Relaxed point defects in Zr3WN6 (Cmc21)

Each is one defect in a periodic cell, named by the atoms that it adds and removes. Nearby atoms may have rearranged, and its site needn't be the most stable one. Unless it was free, the lattice is the bulk crystal's, which may come from another functional.

N in place of one Zr atom (N49W8Zr23, charge +4, atomic moments summing to 0.7 μB), loosely relaxed in r2SCAN:
80
Lattice="-8.5917 0 5.3206 -8.5917 0 -5.3206 0 -10.9338 0" pbc="T T T"
W -8.6 -3.217 -4.872
N -9.81 -10.767 -4.09
N -8.61 -4.919 -4.116
N -7.26 -10.764 -4.006
N -8.567 -7.601 -4.024
N -10.014 -2.462 -3.949
N -7.187 -2.477 -3.942
Zr -12.853 -6.475 -2.644
Zr -4.293 -6.507 -2.643
Zr -11.174 -9.721 -2.451
Zr -8.586 -1.129 -2.492
Zr -5.939 -9.789 -2.403
Zr -10.275 -4.413 -2.399
Zr -6.911 -4.445 -2.407
W -8.554 -7.601 -2.191
W -12.95 -2.174 -2.243
W -4.294 -2.181 -2.232
N -12.791 -8.625 -1.521
N -4.312 -8.642 -1.532
N -8.599 -3.094 -1.466
N -13.025 -0.479 -1.465
N -4.283 -0.48 -1.475
N -8.564 -5.885 -1.411
N -9.969 -8.41 -1.287
N -7.143 -8.408 -1.302
N -14.361 -2.894 -1.283
N -11.531 -2.907 -1.343
N -5.687 -2.942 -1.328
N -2.86 -2.878 -1.297
N -10.026 -0.16 -1.295
N -14.239 -5.66 -1.189
N -11.467 -5.66 -1.175
N -5.681 -5.677 -1.178
N -2.916 -5.644 -1.18
N -7.199 -0.16 -1.201
Zr -8.615 -9.841 -0.017
Zr -12.871 -4.468 0.017
Zr -4.319 -4.459 0.016
N -16.343 -10.755 0.109
N -0.559 -10.759 0.092
Zr -2.773 -1.221 0.244
Zr -11.194 -1.077 0.22
Zr -15.5 -6.58 0.273
Zr -10.252 -6.531 0.29
Zr -6.913 -6.519 0.283
Zr -1.626 -6.508 0.278
Zr -14.381 -1.246 0.268
Zr -6.027 -1.09 0.296
W -12.897 -8.798 0.387
W -4.196 -8.755 0.366
W -8.607 -3.373 0.408
N -12.897 -10.505 1.139
N -4.188 -10.447 1.143
N -8.566 -7.871 1.23
N -8.606 -5.061 1.236
N -12.88 -2.338 1.166
N -4.344 -2.318 1.165
N -14.296 -8.069 1.333
N -11.494 -8.054 1.321
N -5.623 -8.026 1.302
N -2.82 -8.007 1.326
N -7.233 -2.578 1.313
N -9.99 -2.548 1.313
N -9.989 -10.805 1.473
N -14.274 -5.303 1.475
N -11.495 -5.295 1.487
N -5.694 -5.282 1.487
N -2.907 -5.261 1.478
N -7.185 -10.858 1.662
Zr -8.677 -1.202 2.516
Zr -5.929 -9.581 2.763
Zr -11.167 -9.703 2.854
Zr -10.262 -4.46 2.964
Zr -6.934 -4.473 2.972
W -8.58 -7.688 3.124
N -10.079 -8.327 3.94
N -8.562 -5.945 3.883
N -8.598 -3.082 3.867
N -7.111 -8.418 3.964
N -9.741 -0.126 4.258

N in place of one Zr atom (N49W8Zr23, charge +2, atomic moments summing to 0.7 μB), loosely relaxed in r2SCAN:
80
Lattice="-8.5917 0 5.3206 -8.5917 0 -5.3206 0 -10.9338 0" pbc="T T T"
W -8.606 -3.227 -4.881
N -8.544 -7.577 -4.056
N -8.62 -4.927 -4.119
N -9.832 -10.763 -4.038
N -7.186 -2.522 -3.951
N -7.254 -10.753 -3.901
N -10.017 -2.49 -3.949
Zr -12.86 -6.471 -2.652
Zr -11.172 -9.811 -2.485
Zr -8.579 -1.119 -2.532
Zr -5.94 -9.89 -2.426
Zr -6.924 -4.452 -2.425
Zr -10.274 -4.408 -2.421
W -8.545 -7.637 -2.216
W -12.941 -2.153 -2.24
W -4.322 -2.189 -2.221
N -12.774 -8.597 -1.507
N -4.294 -8.634 -1.528
N -8.602 -3.125 -1.473
N -13.008 -0.442 -1.467
N -8.561 -5.922 -1.428
N -4.302 -0.477 -1.448
N -9.956 -8.447 -1.312
N -7.143 -8.438 -1.318
N -5.715 -2.955 -1.325
N -14.37 -2.856 -1.295
N -11.532 -2.908 -1.338
N -2.897 -2.912 -1.295
N -10.017 -0.186 -1.258
N -11.462 -5.65 -1.19
N -5.679 -5.686 -1.2
N -2.913 -5.658 -1.19
N -14.232 -5.618 -1.201
N -7.221 -0.188 -1.148
Zr -8.629 -9.858 -0.018
Zr -4.32 -4.456 -0.007
Zr -12.864 -4.444 0.015
N -0.528 -10.747 0.118
N -16.352 -10.781 0.153
Zr -11.222 -1.057 0.244
Zr -15.481 -6.583 0.258
Zr -10.253 -6.538 0.268
Zr -6.913 -6.524 0.26
Zr -1.621 -6.52 0.272
Zr -14.428 -1.19 0.281
Zr -2.74 -1.178 0.255
Zr -6.025 -1.064 0.331
W -12.864 -8.794 0.393
W -4.201 -8.751 0.362
W -8.617 -3.353 0.405
N -12.893 -10.513 1.158
N -4.205 -10.446 1.162
N -8.564 -7.855 1.208
N -8.613 -5.049 1.199
N -12.899 -2.345 1.184
N -4.35 -2.331 1.179
N -14.25 -8.034 1.319
N -11.462 -8.049 1.324
N -5.625 -8.012 1.297
N -2.827 -8.001 1.318
N -7.239 -2.569 1.316
N -10.006 -2.532 1.321
N -9.995 -10.792 1.49
N -14.268 -5.295 1.46
N -11.492 -5.294 1.47
N -5.704 -5.282 1.468
N -2.917 -5.266 1.46
N -7.174 -10.859 1.723
Zr -8.701 -1.197 2.552
Zr -12.88 -6.521 2.655
Zr -5.907 -9.569 2.778
Zr -11.142 -9.735 2.92
Zr -10.277 -4.452 2.962
Zr -6.93 -4.445 2.957
W -8.57 -7.661 3.104
N -8.609 -3.098 3.845
N -10.05 -8.309 3.942
N -7.074 -8.345 3.927
N -8.561 -5.917 3.852
N -9.777 -0.166 4.267

N in place of one Zr atom (N49W8Zr23, charge -2, atomic moments summing to 0.7 μB), loosely relaxed in r2SCAN:
80
Lattice="-8.5917 0 5.3206 -8.5917 0 -5.3206 0 -10.9338 0" pbc="T T T"
W -8.611 -3.298 -4.871
N -8.739 -7.934 -4.046
N -8.798 -4.93 -4.019
N -9.985 -2.46 -3.964
N -7.189 -2.566 -3.945
N -7.2 -10.763 -3.843
N -9.997 -10.712 -3.843
Zr -4.307 -6.587 -2.661
Zr -8.603 -1.033 -2.66
Zr -12.888 -6.539 -2.628
Zr -5.952 -9.879 -2.387
Zr -11.191 -9.826 -2.355
Zr -10.267 -4.408 -2.411
Zr -6.992 -4.435 -2.427
W -8.557 -7.669 -2.235
W -12.885 -2.18 -2.224
W -4.298 -2.221 -2.2
N -12.923 -8.602 -1.456
N -8.561 -5.928 -1.49
N -12.873 -0.463 -1.459
N -4.287 -0.491 -1.453
N -4.262 -8.622 -1.436
N -8.589 -3.134 -1.444
N -7.168 -8.455 -1.286
N -9.978 -8.386 -1.269
N -5.697 -5.674 -1.269
N -5.724 -2.97 -1.319
N -2.913 -3.005 -1.279
N -14.274 -2.946 -1.318
N -11.474 -2.931 -1.291
N -11.427 -5.663 -1.187
N -2.924 -5.74 -1.17
N -9.975 -0.183 -1.18
N -7.2 -0.228 -1.185
N -14.162 -5.727 -1.024
Zr -17.167 -9.87 -0.002
Zr -8.558 -9.897 0.008
N -14.951 -5.265 -0.027
Zr -4.293 -4.475 0.006
Zr -12.699 -4.364 0
Zr -10.241 -6.561 0.271
Zr -6.925 -6.517 0.278
Zr -1.569 -6.519 0.315
Zr -14.568 -1.082 0.303
Zr -5.984 -1.081 0.286
Zr -11.203 -1.023 0.294
Zr -2.618 -1.029 0.304
W -8.587 -3.29 0.447
W -12.92 -8.737 0.478
W -4.286 -8.738 0.456
N -8.615 -5.027 1.14
N -12.875 -10.486 1.202
N -4.288 -10.466 1.198
N -8.576 -7.801 1.199
N -14.411 -5.217 1.24
N -12.86 -2.336 1.221
N -4.293 -2.334 1.207
N -5.708 -7.989 1.333
N -10.003 -2.527 1.342
N -11.479 -7.989 1.366
N -2.926 -7.941 1.402
N -7.186 -2.551 1.39
N -7.193 -10.762 1.473
N -9.966 -10.728 1.486
N -14.244 -8.047 1.486
N -11.529 -5.294 1.487
N -5.728 -5.298 1.528
N -2.948 -5.273 1.475
Zr -8.58 -1.06 2.681
Zr -11.198 -9.889 2.962
Zr -5.97 -9.891 2.961
Zr -10.281 -4.479 2.957
W -8.607 -7.664 3.103
Zr -6.969 -4.47 3.094
N -8.709 -5.898 3.726
N -7.237 -8.516 3.919
N -8.623 -3.144 3.863
N -10.007 -8.424 4.046
N -7.184 -0.26 4.142
N -9.971 -0.216 4.141

N in place of one Zr atom (N49W8Zr23, charge -4, atomic moments summing to 0.7 μB), loosely relaxed in r2SCAN:
80
Lattice="-8.5917 0 5.3206 -8.5917 0 -5.3206 0 -10.9338 0" pbc="T T T"
W -8.533 -3.225 -4.858
N -7.96 -0.311 -4.702
N -8.578 -4.947 -4.17
N -8.598 -7.572 -4.048
N -9.994 -2.574 -3.958
N -7.109 -2.591 -3.85
N -7.241 -10.635 -3.826
N -10.255 -10.884 -3.696
Zr -8.719 -1.049 -2.63
Zr -5.947 -9.911 -2.395
Zr -10.256 -4.427 -2.419
Zr -6.928 -4.426 -2.412
Zr -11.243 -9.891 -2.33
W -8.587 -7.635 -2.2
W -12.856 -2.16 -2.215
W -4.363 -2.191 -2.22
N -4.324 -8.603 -1.455
N -8.586 -5.891 -1.459
N -4.401 -0.463 -1.458
N -12.928 -8.547 -1.443
N -8.626 -3.115 -1.441
N -11.461 -2.965 -1.352
N -12.773 -0.447 -1.445
N -10.011 -8.394 -1.312
N -7.175 -8.412 -1.31
N -5.732 -2.987 -1.29
N -2.955 -2.954 -1.305
N -14.239 -2.948 -1.259
N -11.496 -5.658 -1.205
N -5.681 -5.677 -1.2
N -14.275 -5.632 -1.207
N -2.919 -5.639 -1.207
N -7.247 -0.234 -1.192
N -9.967 -0.205 -1.106
Zr -8.597 -9.851 -0.002
Zr -12.889 -4.42 -0.009
Zr -4.304 -4.419 -0.018
Zr -15.517 -6.599 0.243
Zr -1.676 -6.597 0.249
Zr -10.268 -6.482 0.289
Zr -6.926 -6.471 0.287
Zr -14.536 -1.088 0.259
Zr -2.646 -1.067 0.295
Zr -11.214 -0.964 0.342
Zr -6.012 -0.97 0.292
W -12.904 -8.74 0.429
W -4.318 -8.729 0.431
W -8.606 -3.21 0.456
N -12.868 -10.482 1.167
N -4.426 -10.447 1.173
N -8.601 -7.722 1.174
N -8.595 -4.936 1.196
N -12.863 -2.365 1.215
N -4.328 -2.334 1.222
N -11.529 -7.907 1.299
N -5.683 -7.888 1.317
N -7.245 -10.6 1.416
N -14.31 -8.015 1.373
N -2.905 -8 1.362
N -2.914 -5.284 1.447
N -10.002 -2.456 1.385
N -7.199 -2.458 1.367
N -9.99 -10.597 1.48
N -14.264 -5.305 1.454
N -11.476 -5.219 1.47
N -5.707 -5.201 1.467
Zr -12.867 -6.501 2.648
Zr -4.317 -6.48 2.645
Zr -8.599 -0.954 2.721
Zr -11.174 -9.899 3.035
Zr -5.993 -9.863 2.951
Zr -10.273 -4.373 2.977
Zr -6.914 -4.368 2.971
W -8.604 -7.646 3.092
N -8.594 -5.911 3.839
N -10.092 -8.285 3.937
N -7.136 -8.314 3.936
N -8.577 -3.117 3.871
N -6.942 -0.39 3.887
N -10.138 -0.354 4.037

N in place of one W atom (N49W7Zr24, charge +3), loosely relaxed in r2SCAN:
80
Lattice="-8.5917 0 5.3206 -8.5917 0 -5.3206 0 -10.9338 0" pbc="T T T"
Zr -8.59 -9.931 -5.298
W -8.586 -3.183 -4.895
N -8.557 -4.906 -4.26
N -8.629 -7.55 -3.965
N -9.996 -2.488 -3.926
N -7.185 -2.47 -3.921
N -9.961 -10.706 -3.784
N -7.215 -10.707 -3.793
N -8.472 -7.178 -2.75
Zr -12.825 -6.51 -2.625
Zr -4.347 -6.505 -2.62
Zr -8.584 -0.981 -2.598
Zr -6.887 -4.332 -2.451
Zr -11.222 -9.909 -2.364
Zr -5.968 -9.872 -2.39
Zr -10.258 -4.367 -2.45
W -12.906 -2.185 -2.204
W -4.274 -2.164 -2.201
N -8.63 -6.15 -1.987
N -8.111 -8.338 -1.845
N -8.582 -3.202 -1.47
N -9.168 -8.754 -1.378
N -12.765 -8.583 -1.4
N -4.414 -8.565 -1.398
N -12.896 -0.465 -1.434
N -4.286 -0.442 -1.434
N -11.499 -2.959 -1.301
N -14.304 -2.94 -1.276
N -5.69 -2.919 -1.298
N -2.881 -2.926 -1.276
N -14.217 -5.657 -1.182
N -11.383 -5.705 -1.189
N -5.791 -5.678 -1.183
N -2.968 -5.637 -1.187
N -10.025 -0.18 -1.113
N -7.189 -0.045 -1.105
Zr -12.831 -4.421 0.012
Zr -4.341 -4.399 0.015
Zr -15.45 -6.462 0.247
Zr -8.634 -10.034 0.306
Zr -1.735 -6.454 0.258
Zr -11.228 -1.133 0.308
Zr -5.964 -1.076 0.298
Zr -14.552 -1.046 0.335
Zr -2.626 -1.048 0.342
Zr -10.301 -6.518 0.365
Zr -6.864 -6.488 0.379
W -8.587 -3.345 0.415
W -12.886 -8.753 0.485
W -4.292 -8.749 0.488
N -8.581 -5.116 1.048
N -8.582 -7.912 1.2
N -12.881 -2.353 1.235
N -4.31 -2.335 1.228
N -12.933 -10.469 1.253
N -4.255 -10.466 1.26
N -10.005 -2.62 1.339
N -7.18 -2.596 1.331
N -14.31 -7.973 1.383
N -11.455 -8.044 1.394
N -5.712 -8.023 1.401
N -2.869 -7.97 1.383
N -11.485 -5.306 1.488
N -5.679 -5.279 1.499
N -14.243 -5.244 1.468
N -2.929 -5.235 1.466
N -10.025 -10.863 1.599
N -7.163 -10.845 1.596
Zr -8.585 -1.139 2.785
Zr -11.224 -9.907 3.007
Zr -5.964 -9.907 3.001
Zr -10.284 -4.382 2.961
Zr -6.899 -4.381 2.967
W -8.591 -7.69 3.12
N -8.592 -5.94 3.795
N -8.59 -3.152 3.832
N -9.989 -8.421 4.077
N -7.195 -8.421 4.081
N -9.97 -0.216 4.212
N -7.211 -0.221 4.208

N in place of one W atom (N49W7Zr24, charge -1), loosely relaxed in r2SCAN:
80
Lattice="-8.5917 0 5.3206 -8.5917 0 -5.3206 0 -10.9338 0" pbc="T T T"
Zr -8.596 -9.804 -5.312
W -8.597 -3.289 -4.842
N -8.597 -7.824 -4.438
N -8.597 -5.016 -4.054
N -9.991 -2.497 -3.947
N -7.204 -2.494 -3.946
N -9.977 -10.712 -3.842
N -7.213 -10.709 -3.841
Zr -8.596 -0.999 -2.68
Zr -12.906 -6.494 -2.623
Zr -4.288 -6.494 -2.624
Zr -11.092 -9.739 -2.395
Zr -6.113 -9.726 -2.39
Zr -10.304 -4.465 -2.364
Zr -6.89 -4.465 -2.364
W -12.895 -2.189 -2.218
W -4.298 -2.19 -2.217
N -12.825 -8.604 -1.453
N -4.369 -8.607 -1.453
N -8.598 -7.572 -1.511
N -12.891 -0.474 -1.466
N -4.298 -0.477 -1.46
N -8.6 -6.209 -1.367
N -8.597 -3.256 -1.43
N -9.753 -8.224 -1.341
N -7.435 -8.214 -1.34
N -14.291 -2.953 -1.279
N -2.902 -2.955 -1.279
N -11.473 -2.932 -1.322
N -5.72 -2.933 -1.321
N -14.295 -5.682 -1.156
N -11.523 -5.66 -1.152
N -5.672 -5.66 -1.153
N -2.901 -5.684 -1.156
N -9.981 -0.124 -1.182
N -7.215 -0.122 -1.182
Zr -8.599 -9.888 0.04
Zr -12.926 -4.432 0.033
Zr -4.27 -4.433 0.033
Zr -15.602 -6.608 0.343
Zr -1.593 -6.608 0.343
Zr -10.288 -6.496 0.311
Zr -6.908 -6.496 0.311
Zr -11.215 -1.052 0.263
Zr -5.979 -1.053 0.262
Zr -14.572 -1.044 0.292
Zr -2.621 -1.046 0.288
W -12.898 -8.745 0.439
W -4.295 -8.745 0.44
W -8.597 -3.289 0.457
N -12.9 -10.465 1.178
N -4.285 -10.462 1.184
N -8.598 -7.798 1.201
N -8.598 -5.022 1.168
N -12.889 -2.315 1.207
N -4.306 -2.314 1.207
N -11.487 -7.997 1.338
N -5.708 -7.999 1.337
N -14.3 -7.991 1.375
N -2.895 -7.99 1.376
N -10.005 -2.509 1.352
N -7.188 -2.511 1.351
N -9.991 -10.74 1.477
N -7.199 -10.742 1.477
N -14.266 -5.268 1.507
N -2.928 -5.267 1.507
N -11.505 -5.249 1.504
N -5.689 -5.25 1.504
Zr -8.596 -1.035 2.686
Zr -11.247 -9.91 2.936
Zr -5.947 -9.909 2.935
Zr -10.278 -4.442 2.999
Zr -6.916 -4.441 2.999
W -8.598 -7.654 3.079
N -8.598 -5.907 3.804
N -10.044 -8.417 3.915
N -7.152 -8.417 3.916
N -8.597 -3.139 3.91
N -10.004 -0.194 4.133
N -7.188 -0.194 4.134

N in place of one W atom (N49W7Zr24, charge -3), loosely relaxed in r2SCAN:
80
Lattice="-8.5917 0 5.3206 -8.5917 0 -5.3206 0 -10.9338 0" pbc="T T T"
W -8.634 -3.3 -4.841
N -8.73 -7.884 -4.361
N -8.646 -5.023 -4.06
N -10.028 -2.479 -3.962
N -10.021 -10.683 -3.89
N -7.235 -2.516 -3.949
N -7.205 -10.711 -3.819
Zr -8.63 -0.975 -2.676
Zr -4.311 -6.538 -2.637
Zr -10.737 -9.277 -2.547
Zr -10.339 -4.406 -2.353
Zr -5.964 -9.807 -2.292
Zr -6.948 -4.497 -2.322
W -12.966 -2.217 -2.212
W -4.346 -2.22 -2.239
N -8.518 -7.19 -1.798
N -12.643 -8.673 -1.472
N -4.127 -8.618 -1.536
N -4.377 -0.481 -1.531
N -9.488 -8.016 -1.406
N -8.657 -5.919 -1.402
N -8.628 -3.165 -1.422
N -13.085 -0.555 -1.423
N -14.322 -3.067 -1.28
N -5.741 -2.999 -1.31
N -2.934 -2.954 -1.303
N -11.489 -2.866 -1.325
N -10.023 -10.844 -1.234
N -5.701 -5.742 -1.158
N -2.925 -5.689 -1.171
N -11.537 -5.637 -1.155
N -7.281 -0.255 -1.196
N -14.347 -5.77 -1.134
N -6.519 -8.653 -0.633
Zr -0.01 -9.852 -0.003
Zr -8.472 -9.82 0.038
Zr -12.999 -4.47 0.041
Zr -4.32 -4.451 0.016
Zr -11.198 -0.942 0.151
W -4.576 -8.762 0.336
Zr -6.85 -6.726 0.338
Zr -1.67 -6.597 0.331
Zr -10.263 -6.418 0.326
Zr -14.616 -1.056 0.296
Zr -6.024 -1.068 0.268
Zr -2.673 -1.016 0.305
W -12.839 -8.76 0.412
Zr -15.632 -6.689 0.399
W -8.634 -3.267 0.468
N -4.444 -10.465 1.031
N -12.783 -10.484 1.14
N -3.075 -7.941 1.212
N -8.618 -7.771 1.195
N -8.694 -4.982 1.238
N -12.934 -2.344 1.204
N -4.338 -2.31 1.202
N -11.453 -7.971 1.28
N -10.04 -2.45 1.306
N -9.908 -10.716 1.438
N -14.276 -8.05 1.383
N -7.222 -2.516 1.389
N -7.178 -10.739 1.513
N -14.328 -5.313 1.512
N -5.712 -5.26 1.493
N -11.556 -5.242 1.506
N -2.95 -5.23 1.497
N -5.719 -7.952 1.693
Zr -4.339 -6.503 2.666
Zr -8.597 -1.033 2.664
Zr -11.213 -9.954 2.902
Zr -5.901 -9.905 2.966
Zr -6.955 -4.513 2.994
Zr -10.309 -4.439 2.993
W -8.53 -7.688 3.092
N -8.626 -5.963 3.835
N -9.966 -8.477 3.857
N -8.631 -3.184 3.911
N -7.131 -8.466 4.046
N -10.044 -0.258 4.117
N -7.241 -0.229 4.142

N in place of one W atom (N49W7Zr24, charge +2, atomic moments summing to 0.7 μB), loosely relaxed in r2SCAN:
80
Lattice="-8.5917 0 5.3206 -8.5917 0 -5.3206 0 -10.9338 0" pbc="T T T"
Zr -8.588 -9.938 -5.315
W -8.589 -3.189 -4.899
N -8.556 -4.908 -4.25
N -8.605 -7.517 -3.922
N -10.001 -2.499 -3.927
N -7.187 -2.485 -3.925
N -9.951 -10.718 -3.791
N -7.214 -10.733 -3.818
N -8.429 -7.175 -2.678
Zr -12.829 -6.504 -2.637
Zr -4.328 -6.503 -2.627
Zr -8.577 -1.007 -2.593
Zr -6.065 -9.803 -2.411
Zr -10.253 -4.38 -2.446
Zr -6.893 -4.35 -2.448
Zr -11.073 -9.834 -2.327
W -12.91 -2.189 -2.194
W -4.284 -2.167 -2.193
N -8.635 -6.107 -1.934
N -8.099 -8.347 -1.825
N -8.583 -3.205 -1.47
N -9.298 -8.739 -1.411
N -12.768 -8.599 -1.402
N -4.411 -8.577 -1.4
N -12.917 -0.485 -1.405
N -4.287 -0.451 -1.42
N -14.309 -2.952 -1.273
N -11.507 -2.976 -1.293
N -5.703 -2.922 -1.293
N -2.892 -2.941 -1.276
N -14.219 -5.664 -1.183
N -11.391 -5.714 -1.194
N -5.77 -5.679 -1.183
N -2.954 -5.642 -1.188
N -10.018 -0.274 -1.109
N -7.21 -0.052 -1.123
Zr -12.822 -4.432 0.006
Zr -4.338 -4.397 0.006
Zr -8.664 -10.011 0.23
Zr -10.275 -6.552 0.336
Zr -15.455 -6.461 0.256
Zr -1.721 -6.45 0.272
Zr -14.545 -1.055 0.326
Zr -11.237 -1.131 0.317
Zr -5.966 -1.05 0.292
Zr -6.871 -6.496 0.365
W -8.591 -3.335 0.416
Zr -2.636 -1.044 0.353
W -12.889 -8.756 0.482
W -4.279 -8.747 0.488
N -8.575 -5.1 1.061
N -8.569 -7.885 1.225
N -12.892 -2.362 1.242
N -4.319 -2.323 1.231
N -12.942 -10.463 1.255
N -4.257 -10.46 1.252
N -7.19 -2.573 1.331
N -14.311 -7.966 1.383
N -11.455 -8.045 1.39
N -5.696 -8.006 1.397
N -2.855 -7.954 1.374
N -10.01 -2.621 1.351
N -11.473 -5.319 1.476
N -5.681 -5.27 1.494
N -14.238 -5.248 1.469
N -2.93 -5.229 1.462
N -10.029 -10.843 1.584
N -7.166 -10.813 1.575
Zr -8.583 -1.118 2.754
Zr -11.24 -9.915 3.012
Zr -5.94 -9.916 2.996
Zr -10.284 -4.39 2.95
Zr -6.9 -4.391 2.965
W -8.583 -7.693 3.131
N -8.583 -5.941 3.809
N -8.591 -3.145 3.827
N -9.986 -8.432 4.077
N -7.183 -8.43 4.084
N -9.978 -0.226 4.206
N -7.214 -0.228 4.192

N in place of one W atom (N49W7Zr24, charge +4, atomic moments summing to 0.6 μB), loosely relaxed in r2SCAN:
80
Lattice="-8.5917 0 5.3206 -8.5917 0 -5.3206 0 -10.9338 0" pbc="T T T"
W -8.591 -3.195 -4.904
N -8.595 -4.915 -4.278
N -9.999 -2.49 -3.936
N -7.183 -2.492 -3.935
N -9.966 -10.731 -3.812
N -7.217 -10.733 -3.811
N -8.598 -7.518 -3.831
N -8.573 -6.859 -2.856
Zr -12.803 -6.509 -2.62
Zr -4.375 -6.507 -2.617
Zr -8.591 -1.003 -2.617
Zr -11.187 -9.887 -2.393
Zr -5.996 -9.886 -2.393
Zr -10.333 -4.268 -2.445
Zr -6.849 -4.271 -2.446
W -12.928 -2.157 -2.206
W -4.257 -2.157 -2.206
N -8.555 -6.169 -1.892
N -9.191 -8.793 -1.588
N -7.996 -8.792 -1.585
N -8.591 -3.243 -1.481
N -12.744 -8.57 -1.393
N -4.439 -8.567 -1.392
N -12.912 -0.445 -1.431
N -4.273 -0.444 -1.433
N -14.308 -2.931 -1.274
N -11.51 -2.913 -1.295
N -5.675 -2.908 -1.294
N -2.876 -2.931 -1.273
N -11.355 -5.68 -1.18
N -5.809 -5.671 -1.174
N -14.192 -5.638 -1.187
N -2.982 -5.638 -1.188
N -9.998 -0.14 -1.119
N -7.186 -0.139 -1.119
Zr -12.827 -4.399 0.025
Zr -4.353 -4.397 0.023
Zr -15.403 -6.444 0.202
Zr -1.778 -6.442 0.205
Zr -8.591 -9.998 0.33
Zr -14.549 -1.057 0.331
Zr -11.221 -1.082 0.295
Zr -5.962 -1.082 0.294
Zr -2.635 -1.056 0.331
Zr -10.331 -6.509 0.41
Zr -6.848 -6.507 0.407
W -8.592 -3.354 0.411
W -12.89 -8.75 0.489
W -4.293 -8.749 0.489
N -8.589 -5.115 1.068
N -8.589 -7.893 1.211
N -12.87 -2.342 1.232
N -4.314 -2.341 1.233
N -12.931 -10.465 1.257
N -4.254 -10.464 1.257
N -10.002 -2.601 1.324
N -7.183 -2.601 1.324
N -14.33 -7.973 1.373
N -11.483 -8.028 1.428
N -5.701 -8.027 1.428
N -2.853 -7.973 1.373
N -11.505 -5.287 1.504
N -5.676 -5.287 1.505
N -14.249 -5.237 1.466
N -2.935 -5.235 1.465
N -10.017 -10.828 1.586
N -7.168 -10.829 1.586
Zr -8.592 -1.15 2.756
Zr -11.237 -9.902 3.006
Zr -5.947 -9.904 3.006
Zr -10.284 -4.359 2.953
Zr -6.897 -4.362 2.951
W -8.59 -7.705 3.132
N -8.587 -5.966 3.824
N -8.592 -3.169 3.82
N -9.985 -8.438 4.098
N -7.195 -8.439 4.099
N -9.973 -0.25 4.183
N -7.212 -0.252 4.183
Zr -8.591 -10.002 5.29

N in place of one W atom (N49W7Zr24, charge -2, atomic moments summing to 0.7 μB), loosely relaxed in r2SCAN:
80
Lattice="-8.5917 0 5.3206 -8.5917 0 -5.3206 0 -10.9338 0" pbc="T T T"
Zr -8.597 -9.812 -5.308
W -8.597 -3.284 -4.84
N -8.597 -7.832 -4.455
N -8.597 -5.016 -4.064
N -9.99 -2.493 -3.943
N -7.203 -2.493 -3.943
N -9.983 -10.698 -3.843
N -7.211 -10.698 -3.843
Zr -8.597 -0.99 -2.676
Zr -12.908 -6.496 -2.637
Zr -4.286 -6.495 -2.637
Zr -11.015 -9.642 -2.369
Zr -6.183 -9.637 -2.369
Zr -6.911 -4.486 -2.35
Zr -10.283 -4.487 -2.35
W -12.896 -2.205 -2.209
W -4.296 -2.206 -2.209
N -8.6 -7.543 -1.617
N -12.818 -8.618 -1.457
N -4.377 -8.618 -1.457
N -8.597 -3.243 -1.423
N -12.922 -0.503 -1.44
N -4.268 -0.505 -1.439
N -9.766 -8.218 -1.325
N -7.433 -8.219 -1.328
N -8.598 -6.148 -1.323
N -14.291 -2.981 -1.28
N -2.902 -2.983 -1.279
N -11.471 -2.947 -1.312
N -5.722 -2.947 -1.312
N -14.297 -5.701 -1.161
N -11.528 -5.674 -1.157
N -5.667 -5.674 -1.158
N -2.897 -5.702 -1.161
N -9.974 -0.126 -1.182
N -7.218 -0.125 -1.182
Zr -8.597 -9.858 0.02
Zr -12.925 -4.441 0.028
Zr -4.268 -4.442 0.028
Zr -15.601 -6.601 0.339
Zr -1.593 -6.602 0.339
Zr -10.264 -6.51 0.294
Zr -6.93 -6.509 0.293
Zr -14.567 -1.038 0.302
Zr -11.219 -1.038 0.254
Zr -5.974 -1.038 0.253
Zr -2.626 -1.039 0.301
W -12.889 -8.749 0.437
W -4.305 -8.749 0.437
W -8.597 -3.278 0.467
N -12.872 -10.471 1.162
N -4.321 -10.471 1.164
N -8.597 -7.789 1.214
N -8.596 -4.997 1.22
N -12.889 -2.318 1.213
N -4.305 -2.318 1.213
N -11.491 -7.992 1.344
N -5.703 -7.992 1.343
N -14.295 -7.982 1.359
N -2.899 -7.983 1.36
N -10.005 -2.499 1.358
N -7.188 -2.498 1.357
N -9.993 -10.731 1.476
N -7.2 -10.731 1.476
N -14.273 -5.265 1.505
N -11.503 -5.253 1.496
N -5.691 -5.253 1.496
N -2.921 -5.266 1.505
Zr -8.597 -1.026 2.681
Zr -11.257 -9.928 2.935
Zr -5.938 -9.928 2.935
Zr -10.271 -4.452 2.989
Zr -6.922 -4.452 2.989
W -8.597 -7.663 3.088
N -8.597 -5.916 3.816
N -10.048 -8.433 3.909
N -7.146 -8.433 3.909
N -8.597 -3.139 3.913
N -10.005 -0.208 4.134
N -7.188 -0.208 4.134
